Relaxed structures from a DFT study of Ti at the coincidence interface of Cu(111) with O-terminated α-quartz SiO2(0001)

They can include metastable forms and reference structures, such as a clean host or a free molecule. Learned potentials proposed many of the starting structures, and made any amorphous part.

A slab (Cu86O36Si15Ti), relaxed in r2SCAN with the first 21 atoms held:
138
Lattice="7.585 4.3792 0 -7.585 4.3792 0 0 0 38.24" pbc="T T F"
Si -5.202 5.273 15.037
Si -0.145 5.273 15.037
Si 4.911 5.273 15.037
O -5.682 3.957 15.834
O -0.626 3.957 15.834
O 4.431 3.957 15.834
O -2.486 2.061 16.173
O 2.571 2.061 16.173
O 0.042 6.44 16.173
Cu -2.304 3.803 17.198
Cu 2.752 3.803 17.198
Cu 0.224 8.182 17.198
Cu -1.096 1.52 17.548
Cu -3.625 5.899 17.548
Cu 1.432 5.899 17.548
Cu 1.357 1.556 17.64
Cu -4.838 3.718 17.564
Cu 0.218 3.717 17.564
Cu 5.275 3.717 17.564
Cu -1.172 5.935 17.64
Cu 3.885 5.936 17.64
O -0.53 1.844 6.501
O -3.059 6.226 6.498
O 2.002 6.228 6.499
O -0.76 3.018 7.582
O 4.294 3.025 7.575
O 1.772 7.41 7.571
Si -0.224 1.56 8.065
Si -2.753 5.948 8.063
Si 2.307 5.955 8.065
O 1.268 1.392 8.598
O -1.26 5.785 8.594
O 3.798 5.785 8.598
O -3.756 5.069 8.969
O 1.3 5.08 8.971
O 6.355 5.06 8.968
Si -5.203 5.301 9.662
Si -0.149 5.31 9.66
Si 4.909 5.303 9.661
O -5.658 3.912 10.356
O -0.607 3.921 10.351
O 4.446 3.916 10.352
O -2.51 2.094 10.771
O 2.538 2.094 10.772
O 0.006 6.481 10.771
Si -1.566 3.214 11.451
Si 3.486 3.211 11.452
Si 0.959 7.593 11.454
O -2.508 4.334 12.132
O 2.548 4.333 12.134
O 0.025 8.72 12.132
O -0.618 2.506 12.553
O -3.15 6.879 12.551
O 1.902 6.877 12.555
Si -0.138 1.127 13.242
Si -2.667 5.501 13.241
Si 2.388 5.5 13.243
O -1.239 5.757 13.948
O 3.816 5.758 13.949
O 1.289 1.382 13.95
O -3.768 5.027 14.325
O 1.29 5.024 14.328
O 6.345 5.03 14.324
Cu 0.135 0.804 19.527
Cu -2.392 5.185 19.529
Cu 2.664 5.183 19.527
Cu -3.622 3.042 19.564
Cu -1.119 3.022 19.554
Cu 1.435 3.042 19.565
Cu 3.937 3.023 19.553
Cu -4.901 5.195 19.615
Cu 0.155 5.196 19.618
Cu 5.213 5.196 19.617
Cu -1.094 7.419 19.568
Cu 1.41 7.403 19.551
Cu -2.381 2.295 21.629
Cu 0.15 2.285 21.622
Cu 2.679 2.29 21.629
Cu -6.182 4.479 21.63
Cu -3.634 4.48 21.649
Cu -1.125 4.478 21.633
Cu 3.932 4.478 21.633
Cu -2.378 6.664 21.622
Cu 0.154 6.674 21.629
Cu 2.679 6.663 21.619
Cu 1.423 4.479 21.651
Cu 6.479 4.481 21.651
Cu -1.121 1.57 23.697
Cu 1.415 1.561 23.699
Cu -4.905 3.749 23.683
Cu 0.151 3.749 23.697
Cu 2.684 3.735 23.703
Cu 5.208 3.749 23.697
Cu -2.37 3.751 23.709
Cu -3.635 5.943 23.702
Cu -1.101 5.945 23.694
Cu 1.418 5.939 23.701
Cu 3.946 5.936 23.698
Cu 0.153 8.129 23.709
Cu -3.637 3.017 25.747
Cu -4.903 5.211 25.749
Cu 2.683 5.184 25.75
Cu 0.131 0.844 25.75
Cu -1.116 3.026 25.785
Cu 1.415 3.011 25.779
Cu 3.949 3.012 25.785
Cu -2.353 5.222 25.75
Cu 0.161 5.211 25.781
Cu 5.202 5.211 25.782
Cu -1.106 7.404 25.779
Cu 1.416 7.397 25.752
Cu 0.139 2.292 27.846
Cu -6.191 4.494 27.778
Cu -3.609 4.494 27.779
Cu -1.097 4.494 27.846
Cu 1.427 4.462 27.845
Cu 3.941 4.463 27.846
Cu 6.466 4.493 27.846
Cu 2.685 6.638 27.778
Cu -2.354 6.671 27.845
Cu -2.392 2.301 27.866
Cu 2.683 2.267 27.866
Cu 0.175 6.681 27.866
Ti -4.904 3.748 29.842
Cu -1.104 1.556 29.934
Cu 1.385 1.612 29.929
Cu 0.154 3.748 29.89
Cu 5.21 3.749 29.89
Cu -2.312 3.751 29.929
Cu 2.683 3.756 29.936
Cu -1.116 5.935 29.933
Cu 1.389 5.884 29.927
Cu 3.976 5.883 29.928
Cu -3.605 5.99 29.924
Cu 0.092 8.13 29.93
Cu -6.137 4.461 31.837
Cu -3.671 4.464 31.836
Cu 2.684 6.705 31.836

A slab (Cu86O36Si15Ti, net moment 0.9 μB), relaxed in r2SCAN with the first 21 atoms held:
138
Lattice="7.585 4.3792 0 -7.585 4.3792 0 0 0 38.24" pbc="T T F"
Si -5.202 5.273 15.037
Si -0.145 5.273 15.037
Si 4.911 5.273 15.037
O -5.682 3.957 15.834
O -0.626 3.957 15.834
O 4.431 3.957 15.834
O -2.486 2.061 16.173
O 2.571 2.061 16.173
O 0.042 6.44 16.173
Cu -2.304 3.803 17.198
Cu 2.752 3.803 17.198
Cu 0.224 8.182 17.198
Cu -1.096 1.52 17.548
Cu -3.625 5.899 17.548
Cu 1.432 5.899 17.548
Cu 1.357 1.556 17.64
Cu -4.838 3.718 17.564
Cu 0.218 3.717 17.564
Cu 5.275 3.717 17.564
Cu -1.172 5.935 17.64
Cu 3.885 5.936 17.64
O -0.529 1.846 6.503
O -3.057 6.225 6.502
O 2.001 6.225 6.502
O -0.758 3.024 7.58
O 4.298 3.024 7.579
O 1.771 7.403 7.578
Si -0.221 1.568 8.067
Si -2.75 5.947 8.066
Si 2.307 5.947 8.066
O 1.271 1.401 8.598
O -1.257 5.779 8.598
O 3.799 5.779 8.598
O -3.754 5.07 8.973
O 1.302 5.07 8.972
O 6.359 5.07 8.973
Si -5.203 5.305 9.663
Si -0.146 5.305 9.663
Si 4.911 5.305 9.663
O -5.661 3.916 10.355
O -0.604 3.916 10.355
O 4.452 3.916 10.355
O -2.517 2.097 10.773
O 2.54 2.097 10.773
O 0.012 6.476 10.773
Si -1.569 3.214 11.454
Si 3.488 3.214 11.454
Si 0.959 7.593 11.453
O -2.507 4.338 12.132
O 2.55 4.338 12.132
O 0.021 8.717 12.132
O -0.623 2.503 12.556
O -3.152 6.882 12.556
O 1.905 6.882 12.556
Si -0.14 1.124 13.243
Si -2.667 5.503 13.243
Si 2.389 5.503 13.243
O 1.289 1.38 13.95
O -1.239 5.76 13.95
O 3.817 5.76 13.95
O -3.767 5.027 14.327
O 1.29 5.026 14.327
O 6.346 5.026 14.327
Cu 0.139 0.809 19.53
Cu -2.39 5.187 19.53
Cu 2.664 5.186 19.529
Cu 1.41 7.405 19.549
Cu -3.618 3.043 19.562
Cu -1.117 3.026 19.551
Cu 1.436 3.043 19.565
Cu 3.941 3.025 19.551
Cu -4.897 5.199 19.614
Cu 0.159 5.197 19.617
Cu 5.212 5.199 19.614
Cu -1.091 7.425 19.562
Cu -2.374 2.298 21.627
Cu 0.153 2.292 21.623
Cu 2.685 2.297 21.627
Cu -6.175 4.484 21.627
Cu -3.628 4.482 21.647
Cu -1.119 4.48 21.636
Cu 3.932 4.481 21.63
Cu 6.481 4.489 21.646
Cu -2.37 6.668 21.616
Cu 0.153 6.676 21.626
Cu 2.68 6.67 21.614
Cu 1.425 4.481 21.655
Cu -1.11 1.574 23.703
Cu 1.425 1.571 23.693
Cu -2.364 3.749 23.71
Cu 2.687 3.748 23.714
Cu -4.898 3.756 23.683
Cu 0.158 3.752 23.705
Cu 5.212 3.752 23.679
Cu -3.628 5.945 23.691
Cu -1.1 5.942 23.701
Cu 1.419 5.947 23.696
Cu 3.945 5.944 23.687
Cu 0.161 8.137 23.692
Cu 5.201 5.216 25.747
Cu -1.101 7.405 25.742
Cu 1.428 7.409 25.746
Cu 0.156 0.851 25.751
Cu -3.634 3.024 25.753
Cu -1.099 3.026 25.794
Cu 1.419 3.027 25.793
Cu 3.958 3.013 25.761
Cu -4.89 5.22 25.75
Cu -2.36 5.208 25.765
Cu 0.163 5.208 25.783
Cu 2.679 5.213 25.76
Cu -2.362 2.314 27.842
Cu 2.674 2.291 27.843
Cu -6.166 4.51 27.782
Cu -3.616 4.481 27.83
Cu 3.943 4.45 27.799
Cu 6.456 4.505 27.775
Cu -2.331 6.672 27.806
Cu 0.186 6.669 27.808
Cu 2.691 6.67 27.808
Cu 0.171 2.296 27.883
Cu -1.107 4.484 27.883
Cu 1.434 4.504 27.88
Cu 0.081 8.154 29.744
Cu -4.956 3.757 29.779
Cu 3.982 5.845 29.803
Cu -3.584 6.04 29.817
Cu -1.081 1.553 29.916
Cu 2.683 3.75 29.924
Cu 0.198 3.752 29.926
Cu 5.226 3.759 29.872
Cu -1.055 5.976 29.922
Cu 1.438 1.541 30.046
Cu 1.438 5.971 30.034
Ti -2.405 3.76 30.188
Cu 1.231 8.026 31.728
Cu -4.211 2.549 31.776
Cu -4.315 4.97 31.77

A slab (Cu86O36Si15Ti, net moment 0.8 μB), relaxed in r2SCAN with the first 21 atoms held:
138
Lattice="7.585 4.3792 0 -7.585 4.3792 0 0 0 38.24" pbc="T T F"
Si -5.202 5.273 15.037
Si -0.145 5.273 15.037
Si 4.911 5.273 15.037
O -5.682 3.957 15.834
O -0.626 3.957 15.834
O 4.431 3.957 15.834
O -2.486 2.061 16.173
O 2.571 2.061 16.173
O 0.042 6.44 16.173
Cu -2.304 3.803 17.198
Cu 2.752 3.803 17.198
Cu 0.224 8.182 17.198
Cu -1.096 1.52 17.548
Cu -3.625 5.899 17.548
Cu 1.432 5.899 17.548
Cu 1.357 1.556 17.64
Cu -4.838 3.718 17.564
Cu 0.218 3.717 17.564
Cu 5.275 3.717 17.564
Cu -1.172 5.935 17.64
Cu 3.885 5.936 17.64
O -0.529 1.847 6.504
O -3.057 6.225 6.502
O 2.001 6.224 6.502
O -0.758 3.025 7.581
O 4.298 3.024 7.579
O 1.77 7.403 7.577
Si -0.222 1.567 8.068
Si -2.75 5.947 8.066
Si 2.307 5.947 8.066
O 1.271 1.399 8.598
O -1.258 5.78 8.598
O 3.799 5.78 8.598
O -3.754 5.07 8.973
O 1.302 5.07 8.973
O 6.358 5.069 8.973
Si -5.203 5.304 9.663
Si -0.146 5.305 9.663
Si 4.91 5.304 9.663
O -5.661 3.915 10.355
O -0.605 3.917 10.355
O 4.451 3.916 10.355
O -2.516 2.097 10.774
O 2.54 2.096 10.774
O 0.011 6.476 10.773
Si -1.569 3.214 11.454
Si 3.487 3.214 11.454
Si 0.959 7.593 11.454
O -2.507 4.338 12.132
O 2.549 4.338 12.132
O 0.021 8.718 12.132
O -0.623 2.503 12.556
O -3.152 6.882 12.556
O 1.904 6.881 12.556
Si -0.139 1.124 13.243
Si -2.668 5.503 13.243
Si 2.389 5.503 13.243
O 1.289 1.38 13.95
O -1.239 5.76 13.949
O 3.817 5.76 13.949
O -3.767 5.027 14.327
O 1.29 5.026 14.328
O 6.346 5.026 14.326
Cu 0.135 0.809 19.53
Cu -1.12 3.027 19.55
Cu -2.392 5.187 19.529
Cu 2.665 5.186 19.53
Cu -3.622 3.044 19.563
Cu 1.436 3.044 19.564
Cu 3.938 3.025 19.55
Cu -4.902 5.198 19.615
Cu 0.156 5.199 19.615
Cu 5.213 5.199 19.616
Cu -1.093 7.423 19.564
Cu 1.408 7.405 19.55
Cu -2.378 2.299 21.628
Cu 0.149 2.291 21.619
Cu 2.68 2.297 21.627
Cu -6.183 4.481 21.629
Cu -3.635 4.484 21.646
Cu -1.124 4.484 21.632
Cu 1.422 4.484 21.65
Cu 3.932 4.48 21.631
Cu 6.478 4.484 21.65
Cu -2.376 6.669 21.62
Cu 0.15 6.676 21.629
Cu 2.677 6.669 21.617
Cu -1.113 1.568 23.698
Cu 1.416 1.566 23.691
Cu -4.906 3.755 23.683
Cu -2.373 3.754 23.702
Cu 0.15 3.756 23.693
Cu 2.682 3.752 23.705
Cu 5.208 3.753 23.693
Cu -3.639 5.948 23.696
Cu -1.108 5.946 23.701
Cu 1.416 5.948 23.7
Cu 3.946 5.943 23.691
Cu 0.154 8.132 23.707
Cu -3.638 3.028 25.75
Cu 0.15 0.836 25.761
Cu -1.113 3.028 25.767
Cu 1.411 3.027 25.762
Cu 3.945 3.024 25.768
Cu -4.901 5.217 25.751
Cu -2.373 5.218 25.76
Cu 0.153 5.217 25.775
Cu 2.679 5.215 25.761
Cu 5.207 5.211 25.764
Cu -1.111 7.405 25.773
Cu 1.417 7.406 25.761
Cu -2.371 2.283 27.824
Cu 0.146 2.293 27.822
Cu 2.671 2.309 27.825
Cu -6.161 4.492 27.807
Cu -3.627 4.493 27.812
Cu -1.113 4.499 27.847
Cu 1.415 4.49 27.831
Cu 3.938 4.483 27.823
Cu 6.477 4.482 27.831
Cu -2.365 6.669 27.847
Cu 2.689 6.68 27.807
Cu 0.147 6.674 27.87
Cu -4.903 3.759 29.811
Cu -1.09 1.554 29.919
Cu 1.405 1.605 29.883
Cu -2.34 3.689 29.88
Cu 0.178 3.73 29.878
Cu 2.68 3.783 29.922
Cu 5.198 3.793 29.878
Cu 1.432 5.921 29.904
Cu 3.971 5.918 29.884
Cu -3.681 6.011 29.877
Cu 0.137 8.163 29.907
Ti -1.145 5.928 30.131
Cu -3.606 4.51 31.723
Cu -6.073 4.487 31.768
Cu 2.725 6.762 31.767

A slab (Cu86O36Si15Ti, net moment 2.1 μB), relaxed in r2SCAN with the first 21 atoms held:
138
Lattice="7.585 4.3792 0 -7.585 4.3792 0 0 0 38.24" pbc="T T F"
Si -5.202 5.273 15.037
Si -0.145 5.273 15.037
Si 4.911 5.273 15.037
O -5.682 3.957 15.834
O -0.626 3.957 15.834
O 4.431 3.957 15.834
O -2.486 2.061 16.173
O 2.571 2.061 16.173
O 0.042 6.44 16.173
Cu -2.304 3.803 17.198
Cu 2.752 3.803 17.198
Cu 0.224 8.182 17.198
Cu -1.096 1.52 17.548
Cu -3.625 5.899 17.548
Cu 1.432 5.899 17.548
Cu 1.357 1.556 17.64
Cu -4.838 3.718 17.564
Cu 0.218 3.717 17.564
Cu 5.275 3.717 17.564
Cu -1.172 5.935 17.64
Cu 3.885 5.936 17.64
O -0.528 1.846 6.503
O -3.057 6.225 6.502
O 2.001 6.224 6.502
O -0.758 3.024 7.58
O 4.298 3.024 7.579
O 1.771 7.403 7.578
Si -0.221 1.568 8.067
Si -2.749 5.946 8.066
Si 2.307 5.947 8.066
O 1.271 1.4 8.598
O -1.257 5.779 8.598
O 3.799 5.78 8.598
O -3.754 5.07 8.973
O 1.302 5.07 8.973
O 6.359 5.07 8.973
Si -5.202 5.305 9.663
Si -0.146 5.305 9.663
Si 4.911 5.305 9.663
O -5.661 3.916 10.356
O -0.604 3.916 10.356
O 4.452 3.916 10.356
O -2.516 2.097 10.773
O 2.54 2.097 10.774
O 0.012 6.476 10.773
Si -1.569 3.214 11.454
Si 3.488 3.214 11.454
Si 0.959 7.593 11.454
O -2.507 4.338 12.132
O 2.549 4.338 12.132
O 0.021 8.718 12.132
O -0.623 2.503 12.557
O -3.152 6.882 12.556
O 1.904 6.882 12.556
Si -0.14 1.124 13.243
Si -2.668 5.503 13.243
Si 2.389 5.503 13.243
O 1.289 1.38 13.95
O -1.239 5.76 13.95
O 3.817 5.76 13.95
O -3.767 5.026 14.327
O 1.29 5.026 14.327
O 6.346 5.026 14.327
Cu 0.137 0.809 19.529
Cu -2.39 5.188 19.531
Cu 2.667 5.188 19.53
Cu 1.411 7.406 19.55
Cu -3.618 3.045 19.56
Cu -1.116 3.027 19.55
Cu 1.437 3.044 19.563
Cu 3.94 3.025 19.552
Cu -4.899 5.2 19.614
Cu 0.16 5.199 19.616
Cu 5.214 5.198 19.615
Cu -1.09 7.425 19.564
Cu -2.374 2.298 21.623
Cu 0.153 2.291 21.621
Cu 2.683 2.299 21.629
Cu -6.179 4.484 21.627
Cu -3.632 4.485 21.644
Cu -1.119 4.484 21.632
Cu 3.936 4.48 21.633
Cu -2.372 6.67 21.62
Cu 0.154 6.677 21.628
Cu 2.683 6.671 21.613
Cu 1.428 4.483 21.652
Cu 6.481 4.486 21.651
Cu -1.112 1.572 23.699
Cu 1.421 1.568 23.696
Cu 2.689 3.749 23.716
Cu -4.903 3.757 23.681
Cu -2.368 3.755 23.698
Cu 0.159 3.756 23.693
Cu 5.213 3.752 23.694
Cu -3.634 5.947 23.695
Cu -1.101 5.947 23.703
Cu 1.425 5.95 23.694
Cu 3.95 5.944 23.688
Cu 0.158 8.133 23.706
Cu -3.638 3.028 25.74
Cu 0.149 0.843 25.758
Cu -1.103 3.034 25.763
Cu 1.421 3.024 25.779
Cu 3.956 3.014 25.773
Cu -4.901 5.217 25.753
Cu -2.365 5.218 25.76
Cu 0.173 5.218 25.766
Cu 2.689 5.213 25.762
Cu 5.209 5.21 25.76
Cu -1.105 7.407 25.778
Cu 1.422 7.408 25.757
Cu -2.373 2.302 27.795
Cu 0.146 2.304 27.837
Cu 2.696 2.285 27.841
Cu -6.171 4.498 27.802
Cu -3.629 4.493 27.804
Cu -1.079 4.508 27.81
Cu 3.951 4.462 27.818
Cu 6.473 4.5 27.838
Cu 0.178 6.682 27.838
Cu 2.69 6.678 27.806
Cu 1.443 4.486 27.853
Cu -2.355 6.667 27.854
Cu -4.902 3.768 29.818
Cu -2.313 3.787 29.82
Cu 3.955 5.897 29.832
Cu -1.146 1.596 29.924
Cu 1.378 1.597 29.866
Cu 2.698 3.721 29.922
Cu 0.165 3.764 29.892
Cu 5.216 3.756 29.894
Cu -3.591 5.949 29.932
Cu 1.445 5.918 29.928
Cu -1.065 5.962 29.918
Cu 0.117 8.165 29.868
Cu -4.964 5.212 31.783
Cu 1.42 7.474 31.781
Ti -3.555 3.016 31.873

A slab (Cu86O36Si15Ti, net moment 2.1 μB), relaxed in r2SCAN with the first 21 atoms held:
138
Lattice="7.585 4.3792 0 -7.585 4.3792 0 0 0 38.24" pbc="T T F"
Si -5.202 5.273 15.037
Si -0.145 5.273 15.037
Si 4.911 5.273 15.037
O -5.682 3.957 15.834
O -0.626 3.957 15.834
O 4.431 3.957 15.834
O -2.486 2.061 16.173
O 2.571 2.061 16.173
O 0.042 6.44 16.173
Cu -2.304 3.803 17.198
Cu 2.752 3.803 17.198
Cu 0.224 8.182 17.198
Cu -1.096 1.52 17.548
Cu -3.625 5.899 17.548
Cu 1.432 5.899 17.548
Cu 1.357 1.556 17.64
Cu -4.838 3.718 17.564
Cu 0.218 3.717 17.564
Cu 5.275 3.717 17.564
Cu -1.172 5.935 17.64
Cu 3.885 5.936 17.64
O -0.53 1.849 6.502
O -3.058 6.227 6.5
O 2.003 6.221 6.497
O -0.759 3.026 7.581
O 4.296 3.025 7.578
O 1.772 7.402 7.572
Si -0.222 1.568 8.066
Si -2.751 5.947 8.064
Si 2.307 5.946 8.063
O 1.27 1.399 8.596
O -1.259 5.781 8.597
O 3.798 5.779 8.597
O -3.755 5.069 8.97
O 1.301 5.071 8.969
O 6.358 5.069 8.971
Si -5.203 5.304 9.661
Si -0.147 5.305 9.661
Si 4.91 5.304 9.662
O -5.661 3.915 10.354
O -0.605 3.917 10.354
O 4.451 3.916 10.354
O -2.516 2.097 10.772
O 2.54 2.096 10.771
O 0.011 6.476 10.771
Si -1.568 3.214 11.452
Si 3.487 3.213 11.452
Si 0.959 7.593 11.452
O -2.507 4.337 12.132
O 2.549 4.337 12.132
O 0.022 8.717 12.131
O -0.622 2.502 12.554
O -3.152 6.881 12.555
O 1.904 6.881 12.555
Si -0.139 1.124 13.242
Si -2.668 5.503 13.242
Si 2.389 5.502 13.242
O 1.289 1.38 13.95
O -1.239 5.759 13.95
O 3.817 5.759 13.95
O -3.767 5.027 14.327
O 1.29 5.026 14.327
O 6.346 5.027 14.325
Cu 0.137 0.808 19.529
Cu -2.391 5.188 19.531
Cu 2.666 5.187 19.53
Cu -3.619 3.045 19.562
Cu -1.118 3.027 19.55
Cu 1.436 3.045 19.563
Cu 3.94 3.026 19.552
Cu -4.899 5.2 19.614
Cu 0.159 5.199 19.616
Cu 5.213 5.198 19.615
Cu -1.091 7.425 19.564
Cu 1.41 7.406 19.55
Cu -2.376 2.298 21.627
Cu 0.152 2.291 21.618
Cu 2.682 2.299 21.627
Cu -6.179 4.483 21.626
Cu -3.633 4.485 21.646
Cu -1.122 4.483 21.632
Cu 3.934 4.482 21.633
Cu 6.48 4.486 21.649
Cu -2.374 6.67 21.62
Cu 0.153 6.676 21.627
Cu 2.681 6.67 21.616
Cu 1.426 4.483 21.651
Cu -1.111 1.572 23.7
Cu 1.421 1.567 23.69
Cu -4.904 3.756 23.685
Cu -2.372 3.756 23.703
Cu 0.154 3.754 23.691
Cu 2.688 3.751 23.712
Cu 5.212 3.756 23.691
Cu -3.635 5.95 23.697
Cu -1.105 5.945 23.701
Cu 1.421 5.948 23.697
Cu 3.946 5.946 23.694
Cu 0.158 8.132 23.701
Cu 0.154 0.839 25.755
Cu -3.641 3.028 25.755
Cu -1.114 3.032 25.765
Cu 1.419 3.025 25.764
Cu 3.958 3.026 25.771
Cu -4.9 5.219 25.753
Cu -2.369 5.221 25.767
Cu 0.161 5.209 25.767
Cu 2.683 5.212 25.767
Cu 5.206 5.219 25.763
Cu -1.107 7.407 25.766
Cu 1.42 7.404 25.758
Cu -2.369 2.3 27.83
Cu 0.149 2.306 27.81
Cu 2.701 2.308 27.822
Cu -6.16 4.489 27.803
Cu -3.628 4.494 27.815
Cu -1.099 4.495 27.831
Cu 1.429 4.485 27.848
Cu 3.952 4.483 27.834
Cu 6.472 4.495 27.813
Cu -2.362 6.677 27.848
Cu 0.16 6.665 27.824
Cu 2.688 6.673 27.817
Cu 1.417 1.632 29.829
Cu -4.891 3.759 29.826
Cu 0.111 8.115 29.84
Cu -1.069 1.551 29.918
Cu -2.325 3.739 29.866
Cu 0.158 3.764 29.889
Cu 2.688 3.79 29.92
Cu 5.213 3.76 29.889
Cu -1.131 5.935 29.918
Cu 1.39 5.948 29.927
Cu 3.991 5.923 29.87
Cu -3.65 5.982 29.929
Cu -3.605 4.429 31.79
Cu 2.751 6.707 31.788
Ti -6.208 4.548 31.879
